Relaxed structures: P63/m Nb3Se4(10-10) on R-3m As(0001)

4 cells of Nb3Se4(10-10) on 11 of As(0001), with [1-210] along [41-50]; the film is strained by +1.0% and −4.3% in the plane and +1.6% along its normal. The learned potential PET-MAD placed the film on the substrate, for up to three pairs of terminations. DFT then relaxed up to 6 Å on each side of the interface, with the rest of the substrate held and the rest of the film rigid, and the same atoms of each slab alone.

The interface (88 As, 48 Nb and 64 Se atoms), relaxed in r2SCAN+rVV10:
200
Lattice="-1.8827 9.7827 0 -13.1787 -3.2609 0 0 0 44.8" pbc="T T F"
As -13.174 -3.258 7.236
As -11.291 0.003 7.236
As -7.526 0.003 7.236
As -3.761 0.003 7.236
As -13.174 3.264 7.236
As -9.409 3.264 7.236
As -5.643 3.264 7.236
As -1.878 3.264 7.236
As -11.291 6.525 7.236
As -7.526 6.525 7.236
As -3.76 6.525 7.236
As -11.292 -2.171 8.53
As -13.175 1.09 8.53
As -9.409 1.09 8.53
As -5.644 1.09 8.53
As -1.879 1.09 8.53
As -11.292 4.351 8.53
As -7.527 4.351 8.53
As -3.761 4.351 8.53
As -9.409 7.612 8.53
As -5.644 7.612 8.53
As -1.879 7.612 8.53
As -13.178 -1.087 10.828
As -9.413 -1.087 10.828
As -5.647 -1.087 10.828
As -11.295 2.174 10.828
As -7.53 2.174 10.828
As -3.765 2.174 10.828
As -13.178 5.435 10.828
As -9.413 5.435 10.828
As -5.647 5.435 10.828
As -1.882 5.435 10.828
As -3.765 8.696 10.828
As -11.296 0 12.108
As -7.531 0 12.108
As -3.765 0 12.108
As 0 0 12.108
As -13.179 3.261 12.108
As -9.413 3.261 12.108
As -5.648 3.261 12.108
As -1.883 3.261 12.108
As -11.296 6.522 12.108
As -7.531 6.522 12.108
As -3.765 6.522 12.108
As -11.296 -2.174 14.399
As -13.179 1.087 14.399
As -9.413 1.087 14.399
As -5.648 1.087 14.399
As -1.883 1.087 14.399
As -11.296 4.348 14.399
As -7.531 4.348 14.399
As -3.765 4.348 14.399
As -9.413 7.609 14.399
As -5.648 7.609 14.399
As -1.883 7.609 14.399
As -13.19 -1.086 15.668
As -9.43 -1.077 15.654
As -5.644 -1.088 15.68
As -11.303 2.176 15.671
As -7.536 2.188 15.665
As -3.775 2.172 15.684
As -9.413 5.412 15.668
As -5.642 5.454 15.675
As -1.885 5.457 15.668
As -3.741 8.7 15.683
As -13.042 5.516 15.822
As -7.573 0.105 17.816
As -15.013 6.419 17.805
As -11.315 0.006 17.863
As -13.169 3.234 17.904
As -11.24 6.446 17.873
As -3.784 6.475 17.855
As -5.692 3.451 18.04
As -1.847 3.249 18.093
As -9.429 3.261 18.066
As -7.678 6.579 18.143
As -11.211 -2.191 19.081
As -1.906 7.566 19.13
As -3.889 -0.064 19.207
As -9.441 0.962 19.22
As -13.127 1.103 19.247
As -11.361 4.379 19.217
As -6.011 1.302 19.251
As -3.769 4.431 19.323
As -7.606 4.402 19.395
As -5.645 7.222 19.372
As -1.083 1.351 19.486
As -7.218 -1.602 19.558
Nb -9.025 -1.04 21.425
Nb -5.809 -0.204 21.441
Nb -12.443 -1.698 21.451
Nb -2.645 0.728 21.496
Se -13.74 5.605 21.829
Se -10.391 6.288 21.925
Se -3.854 8.05 21.881
Se -7.114 7.121 22.001
Se -11.038 -0.08 22.822
Se -7.777 0.711 22.835
Se -4.548 1.57 22.908
Se -1.238 2.446 22.866
Nb -0.6 -0.091 23.304
Nb -12.326 7.189 23.311
Nb -3.927 -0.964 23.386
Nb -9.108 7.986 23.392
Se -11.969 4.938 24.882
Se -8.674 5.737 24.897
Se -5.369 6.561 24.893
Se -2.08 7.396 24.876
Se -12.273 -2.319 25.293
Se -8.998 -1.514 25.329
Se -5.702 -0.701 25.337
Se -2.389 0.126 25.313
Se -13.113 1.493 25.415
Se -9.819 2.304 25.415
Se -6.529 3.116 25.421
Se -3.231 3.936 25.422
Nb -11.032 0.067 25.774
Nb -7.74 0.874 25.774
Nb -4.446 1.691 25.778
Nb -1.146 2.512 25.773
Nb -13.474 3.901 26.713
Nb -10.185 4.711 26.723
Nb -6.882 5.53 26.723
Nb -3.581 6.349 26.716
Nb -12.265 6.528 26.923
Nb -8.97 7.343 26.923
Nb -5.676 8.158 26.923
Nb -2.381 8.973 26.923
Nb -12.835 0.585 27.865
Nb -9.541 1.4 27.865
Nb -6.246 2.216 27.865
Nb -2.951 3.031 27.865
Se -10.76 -0.847 28.221
Se -7.465 -0.031 28.221
Se -4.171 0.784 28.221
Se -0.876 1.599 28.221
Se -11.58 2.982 28.315
Se -8.285 3.797 28.315
Se -4.99 4.612 28.315
Se -1.696 5.427 28.315
Se -13.775 5.506 28.76
Se -10.48 6.321 28.76
Se -7.185 7.137 28.76
Se -3.891 7.952 28.76
Nb -13.358 3.215 30.31
Nb -10.063 4.03 30.31
Nb -6.768 4.845 30.31
Nb -3.474 5.66 30.31
Se -12.8 0.683 30.698
Se -9.505 1.498 30.698
Se -6.21 2.313 30.698
Se -2.916 3.129 30.698
Se -12.002 4.848 31.786
Se -8.707 5.664 31.786
Se -5.412 6.479 31.786
Se -2.118 7.294 31.786
Nb -11.444 2.317 32.174
Nb -8.149 3.132 32.174
Nb -4.854 3.947 32.174
Nb -1.559 4.763 32.174
Se -11.054 0.095 33.808
Se -7.759 0.91 33.808
Se -4.465 1.726 33.808
Se -1.17 2.541 33.808
Se -14.087 6.495 34.115
Se -10.792 7.31 34.115
Se -7.497 8.125 34.115
Se -4.202 8.941 34.115
Se -13.243 2.626 34.156
Se -9.949 3.441 34.156
Se -6.654 4.256 34.156
Se -3.359 5.071 34.156
Nb -11.996 5.039 34.511
Nb -8.702 5.854 34.511
Nb -5.407 6.669 34.511
Nb -2.112 7.484 34.511
Nb -12.561 -0.93 35.649
Nb -9.267 -0.115 35.649
Nb -5.972 0.701 35.649
Nb -2.677 1.516 35.649
Nb -11.352 1.762 35.776
Nb -8.057 2.577 35.776
Nb -4.762 3.392 35.776
Nb -1.468 4.207 35.776
Nb -13.847 5.666 36.502
Nb -10.553 6.481 36.502
Nb -7.258 7.296 36.502
Nb -3.963 8.111 36.502
Se -11.776 4.272 37.045
Se -8.481 5.087 37.045
Se -5.187 5.902 37.045
Se -1.892 6.718 37.045
Se -10.693 -1.878 37.312
Se -7.398 -1.062 37.312
Se -4.104 -0.247 37.312
Se -0.809 0.568 37.312
Se -12.859 0.754 37.591
Se -9.564 1.569 37.591
Se -6.269 2.385 37.591
Se -2.975 3.2 37.591

The strained slab of P63/m Nb3Se4(10-10) alone (48 Nb and 64 Se atoms), relaxed in r2SCAN+rVV10:
112
Lattice="-1.8827 9.7827 0 -13.1787 -3.2609 0 0 0 30.24" pbc="T T F"
Nb -12.449 -1.77 7.095
Nb -9.155 -0.956 7.095
Nb -5.86 -0.14 7.095
Nb -2.565 0.675 7.095
Se -13.762 5.584 7.232
Se -10.467 6.399 7.233
Se -7.173 7.214 7.232
Se -3.878 8.029 7.233
Se -11.121 -0.022 8.428
Se -7.827 0.793 8.428
Se -4.532 1.608 8.428
Se -1.238 2.423 8.428
Nb -10.529 -2.591 8.769
Nb -7.234 -1.775 8.769
Nb -3.939 -0.96 8.769
Nb -0.644 -0.145 8.769
Se -12.005 4.935 10.391
Se -8.709 5.75 10.391
Se -5.415 6.565 10.391
Se -2.12 7.38 10.391
Se -12.31 -2.339 10.829
Se -9.015 -1.524 10.829
Se -5.72 -0.709 10.829
Se -2.426 0.106 10.829
Se -13.145 1.481 10.944
Se -9.851 2.296 10.943
Se -6.556 3.111 10.943
Se -3.262 3.926 10.943
Nb -11.063 0.049 11.303
Nb -7.768 0.864 11.303
Nb -4.473 1.68 11.303
Nb -1.179 2.495 11.303
Nb -13.509 3.893 12.225
Nb -10.214 4.708 12.225
Nb -6.919 5.524 12.225
Nb -3.625 6.339 12.225
Nb -12.301 6.521 12.442
Nb -9.007 7.336 12.442
Nb -5.712 8.151 12.442
Nb -2.417 8.966 12.442
Nb -12.871 0.578 13.384
Nb -9.577 1.393 13.384
Nb -6.282 2.208 13.384
Nb -2.987 3.024 13.384
Se -10.796 -0.854 13.74
Se -7.502 -0.039 13.74
Se -4.207 0.776 13.74
Se -0.912 1.592 13.74
Se -11.616 2.974 13.834
Se -8.321 3.79 13.834
Se -5.027 4.605 13.834
Se -1.732 5.42 13.834
Se -13.811 5.499 14.279
Se -10.516 6.314 14.279
Se -7.222 7.129 14.279
Se -3.927 7.945 14.279
Nb -13.394 3.208 15.829
Nb -10.099 4.023 15.829
Nb -6.804 4.838 15.829
Nb -3.51 5.653 15.829
Se -12.836 0.676 16.217
Se -9.541 1.491 16.217
Se -6.247 2.306 16.217
Se -2.952 3.121 16.217
Se -12.038 4.841 17.304
Se -8.743 5.656 17.304
Se -5.449 6.471 17.304
Se -2.154 7.287 17.304
Nb -11.48 2.31 17.692
Nb -8.185 3.125 17.692
Nb -4.89 3.94 17.692
Nb -1.596 4.755 17.692
Se -11.09 0.088 19.326
Se -7.795 0.903 19.326
Se -4.501 1.718 19.326
Se -1.206 2.534 19.326
Se -14.123 6.488 19.633
Se -10.828 7.303 19.633
Se -7.533 8.118 19.633
Se -4.239 8.933 19.633
Se -13.279 2.618 19.674
Se -9.985 3.434 19.674
Se -6.69 4.249 19.674
Se -3.395 5.064 19.674
Nb -12.033 5.031 20.03
Nb -8.738 5.846 20.03
Nb -5.443 6.662 20.03
Nb -2.149 7.477 20.03
Nb -12.598 -0.937 21.168
Nb -9.303 -0.122 21.168
Nb -6.008 0.693 21.168
Nb -2.713 1.508 21.168
Nb -11.388 1.754 21.295
Nb -8.093 2.57 21.295
Nb -4.799 3.385 21.295
Nb -1.504 4.2 21.295
Nb -13.883 5.659 22.02
Nb -10.589 6.474 22.02
Nb -7.294 7.289 22.02
Nb -4 8.104 22.02
Se -11.812 4.264 22.564
Se -8.518 5.08 22.564
Se -5.223 5.895 22.564
Se -1.928 6.71 22.564
Se -10.729 -1.885 22.83
Se -7.434 -1.07 22.83
Se -4.14 -0.255 22.83
Se -0.845 0.561 22.83
Se -12.895 0.747 23.109
Se -9.6 1.562 23.109
Se -6.305 2.377 23.109
Se -3.011 3.192 23.109

The interface (88 As, 48 Nb and 64 Se atoms), relaxed in r2SCAN+rVV10:
200
Lattice="-1.8827 9.7827 0 -13.1787 -3.2609 0 0 0 44.8" pbc="T T F"
As -13.174 -3.258 7.006
As -11.291 0.003 7.006
As -7.526 0.003 7.006
As -3.761 0.003 7.006
As -13.174 3.264 7.006
As -9.409 3.264 7.006
As -5.643 3.264 7.006
As -1.878 3.264 7.006
As -11.291 6.525 7.006
As -7.526 6.525 7.006
As -3.76 6.525 7.006
As -11.292 -2.171 8.299
As -13.175 1.09 8.299
As -9.409 1.09 8.299
As -5.644 1.09 8.299
As -1.879 1.09 8.299
As -11.292 4.351 8.299
As -7.527 4.351 8.299
As -3.761 4.351 8.299
As -9.409 7.612 8.299
As -5.644 7.612 8.299
As -1.879 7.612 8.299
As -13.178 -1.087 10.597
As -9.413 -1.087 10.597
As -5.647 -1.087 10.597
As -11.295 2.174 10.597
As -7.53 2.174 10.597
As -3.765 2.174 10.597
As -13.178 5.435 10.597
As -9.413 5.435 10.597
As -5.647 5.435 10.597
As -1.882 5.435 10.597
As -3.765 8.696 10.597
As -11.296 0 11.877
As -7.531 0 11.877
As -3.765 0 11.877
As 0 0 11.877
As -13.179 3.261 11.877
As -9.413 3.261 11.877
As -5.648 3.261 11.877
As -1.883 3.261 11.877
As -11.296 6.522 11.877
As -7.531 6.522 11.877
As -3.765 6.522 11.877
As -11.296 -2.174 14.169
As -13.179 1.087 14.169
As -9.413 1.087 14.169
As -5.648 1.087 14.169
As -1.883 1.087 14.169
As -11.296 4.348 14.169
As -7.531 4.348 14.169
As -3.765 4.348 14.169
As -9.413 7.609 14.169
As -5.648 7.609 14.169
As -1.883 7.609 14.169
As -13.188 -1.082 15.444
As -9.419 -1.084 15.446
As -5.653 -1.083 15.444
As -11.303 2.18 15.445
As -7.54 2.18 15.444
As -3.777 2.181 15.443
As -13.184 5.441 15.442
As -9.42 5.44 15.447
As -5.656 5.44 15.447
As -1.89 5.44 15.446
As -3.77 8.702 15.441
As -3.786 0.01 17.681
As -1.894 3.265 17.733
As -3.757 6.522 17.725
As -1.882 9.767 17.689
As -11.284 -0.036 17.788
As -7.532 -0.013 17.782
As -13.141 3.227 17.755
As -9.385 3.242 17.847
As -5.668 3.285 17.806
As -11.279 6.478 17.851
As -7.524 6.515 17.863
As -13.2 1.062 19.042
As -5.629 1.086 19.044
As -1.896 1.066 18.974
As -1.864 7.602 18.995
As -5.605 7.663 19.04
As -11.333 -2.222 19.064
As -9.406 1.052 19.101
As -11.286 4.281 19.127
As -3.772 4.377 19.05
As -9.417 7.625 19.129
As -7.526 4.344 19.17
Se -13.351 -2.052 21.849
Se -10.028 -1.226 21.845
Se -6.743 -0.431 21.868
Se -3.476 0.364 21.862
Se -13.082 5.143 22.093
Se -9.761 5.954 22.097
Se -6.472 6.757 22.123
Se -3.199 7.57 22.116
Se -12.251 1.498 22.38
Se -8.962 2.303 22.361
Se -5.649 3.104 22.359
Se -2.353 3.931 22.379
Nb -14.333 2.9 22.898
Nb -11.038 3.721 22.869
Nb -7.73 4.517 22.859
Nb -4.44 5.33 22.89
Nb -11.838 -0.975 23.637
Nb -8.54 -0.152 23.661
Nb -5.254 0.651 23.677
Nb -1.972 1.457 23.654
Nb -14.937 6.037 23.764
Nb -11.629 6.857 23.754
Nb -8.342 7.66 23.776
Nb -5.051 8.472 23.787
Nb -12.487 2.297 24.9
Nb -9.202 3.103 24.884
Nb -5.903 3.909 24.887
Nb -2.603 4.733 24.903
Se -13.733 -0.122 25.278
Se -10.446 0.698 25.28
Se -7.155 1.515 25.285
Se -3.853 2.326 25.286
Se -11.283 4.558 25.294
Se -7.99 5.357 25.286
Se -4.699 6.17 25.309
Se -1.402 6.999 25.315
Se -11.552 -2.639 25.592
Se -8.262 -1.829 25.608
Se -4.969 -1.021 25.625
Se -1.67 -0.2 25.614
Nb -11.943 -0.442 27.274
Nb -8.648 0.373 27.274
Nb -5.354 1.188 27.274
Nb -2.059 2.004 27.274
Se -12.501 2.09 27.662
Se -9.206 2.905 27.662
Se -5.911 3.72 27.662
Se -2.616 4.536 27.662
Se -13.299 -2.075 28.749
Se -10.004 -1.26 28.749
Se -6.709 -0.445 28.749
Se -3.415 0.37 28.749
Nb -13.857 0.456 29.137
Nb -10.562 1.271 29.137
Nb -7.267 2.086 29.137
Nb -3.973 2.901 29.137
Se -14.273 2.747 30.686
Se -10.979 3.562 30.686
Se -7.684 4.377 30.686
Se -4.389 5.193 30.686
Se -12.079 0.223 31.131
Se -8.784 1.038 31.131
Se -5.489 1.853 31.131
Se -2.195 2.668 31.131
Se -13.141 6.178 31.226
Se -9.847 6.993 31.226
Se -6.552 7.808 31.226
Se -3.257 8.623 31.226
Nb -13.334 -2.173 31.581
Nb -10.039 -1.357 31.581
Nb -6.745 -0.542 31.581
Nb -3.45 0.273 31.581
Nb -12.764 3.771 32.523
Nb -9.47 4.586 32.523
Nb -6.175 5.401 32.523
Nb -2.88 6.216 32.523
Nb -13.969 1.155 32.737
Nb -10.675 1.97 32.737
Nb -7.38 2.785 32.737
Nb -4.085 3.6 32.737
Nb -11.527 -2.686 33.662
Nb -8.232 -1.871 33.662
Nb -4.937 -1.056 33.662
Nb -1.643 -0.24 33.662
Se -10.311 -0.442 34.014
Se -7.017 0.373 34.014
Se -3.722 1.188 34.014
Se -0.427 2.003 34.014
Se -14.658 4.698 34.122
Se -11.363 5.513 34.122
Se -8.068 6.328 34.122
Se -4.774 7.143 34.122
Se -12.462 2.177 34.571
Se -9.167 2.993 34.571
Se -5.872 3.808 34.571
Se -2.578 4.623 34.571
Nb -12.87 4.449 36.132
Nb -9.575 5.264 36.132
Nb -6.28 6.079 36.132
Nb -2.986 6.895 36.132
Se -11.588 -2.763 36.507
Se -8.293 -1.948 36.507
Se -4.999 -1.132 36.507
Se -1.704 -0.317 36.507
Se -14.221 2.838 37.688
Se -10.926 3.653 37.688
Se -7.632 4.468 37.688
Se -4.337 5.284 37.688
Nb -14.791 5.254 37.833
Nb -11.496 6.069 37.833
Nb -8.202 6.884 37.833
Nb -4.907 7.699 37.833

The strained slab of P63/m Nb3Se4(10-10) alone (48 Nb and 64 Se atoms), relaxed in r2SCAN+rVV10:
112
Lattice="-1.8827 9.7827 0 -13.1787 -3.2609 0 0 0 30.24" pbc="T T F"
Se -13.351 -2.047 7.109
Se -10.056 -1.232 7.109
Se -6.761 -0.417 7.109
Se -3.467 0.398 7.109
Se -13.066 5.156 7.367
Se -9.771 5.971 7.367
Se -6.476 6.787 7.367
Se -3.182 7.602 7.367
Se -12.265 1.534 7.656
Se -8.97 2.349 7.656
Se -5.676 3.164 7.656
Se -2.381 3.98 7.656
Nb -14.341 2.941 8.192
Nb -11.046 3.756 8.192
Nb -7.752 4.572 8.192
Nb -4.457 5.387 8.192
Nb -11.847 -0.95 8.921
Nb -8.552 -0.135 8.921
Nb -5.257 0.68 8.921
Nb -1.963 1.495 8.921
Nb -14.928 6.067 9.036
Nb -11.632 6.883 9.037
Nb -8.339 7.697 9.036
Nb -5.043 8.514 9.037
Nb -12.492 2.31 10.191
Nb -9.197 3.125 10.191
Nb -5.903 3.94 10.191
Nb -2.608 4.755 10.191
Se -13.741 -0.102 10.554
Se -10.446 0.713 10.554
Se -7.151 1.529 10.554
Se -3.857 2.344 10.554
Se -11.288 4.579 10.612
Se -7.993 5.394 10.612
Se -4.698 6.209 10.612
Se -1.404 7.024 10.612
Se -11.554 -2.616 10.878
Se -8.258 -1.8 10.879
Se -4.964 -0.985 10.878
Se -1.669 -0.17 10.879
Nb -11.94 -0.435 12.55
Nb -8.646 0.38 12.55
Nb -5.351 1.196 12.55
Nb -2.056 2.011 12.55
Se -12.498 2.097 12.939
Se -9.203 2.913 12.939
Se -5.909 3.728 12.939
Se -2.614 4.543 12.939
Se -13.296 -2.068 14.026
Se -10.002 -1.253 14.026
Se -6.707 -0.438 14.026
Se -3.412 0.377 14.026
Nb -13.854 0.463 14.414
Nb -10.56 1.278 14.414
Nb -7.265 2.094 14.414
Nb -3.971 2.909 14.414
Se -14.271 2.754 15.963
Se -10.976 3.569 15.963
Se -7.681 4.385 15.963
Se -4.387 5.2 15.963
Se -12.076 0.23 16.408
Se -8.781 1.045 16.408
Se -5.487 1.86 16.408
Se -2.192 2.676 16.408
Se -13.139 6.185 16.502
Se -9.844 7 16.502
Se -6.55 7.816 16.502
Se -3.255 8.631 16.502
Nb -13.332 -2.165 16.858
Nb -10.037 -1.35 16.858
Nb -6.742 -0.535 16.858
Nb -3.447 0.28 16.858
Nb -12.762 3.778 17.799
Nb -9.467 4.593 17.799
Nb -6.173 5.409 17.799
Nb -2.878 6.224 17.799
Nb -13.967 1.162 18.014
Nb -10.672 1.977 18.014
Nb -7.378 2.792 18.014
Nb -4.083 3.608 18.014
Nb -11.524 -2.679 18.939
Nb -8.23 -1.864 18.939
Nb -4.935 -1.048 18.939
Nb -1.64 -0.233 18.939
Se -10.309 -0.435 19.291
Se -7.014 0.38 19.291
Se -3.72 1.195 19.291
Se -0.425 2.011 19.291
Se -14.655 4.705 19.399
Se -11.361 5.52 19.399
Se -8.066 6.336 19.399
Se -4.771 7.151 19.399
Se -12.459 2.185 19.847
Se -9.164 3 19.847
Se -5.87 3.815 19.847
Se -2.575 4.63 19.847
Nb -12.867 4.456 21.409
Nb -9.572 5.272 21.409
Nb -6.278 6.087 21.409
Nb -2.983 6.902 21.409
Se -11.586 -2.755 21.784
Se -8.291 -1.94 21.784
Se -4.997 -1.125 21.784
Se -1.702 -0.31 21.784
Se -14.219 2.845 22.965
Se -10.924 3.661 22.965
Se -7.629 4.476 22.965
Se -4.334 5.291 22.965
Nb -14.789 5.261 23.109
Nb -11.494 6.076 23.109
Nb -8.199 6.891 23.109
Nb -4.905 7.707 23.109
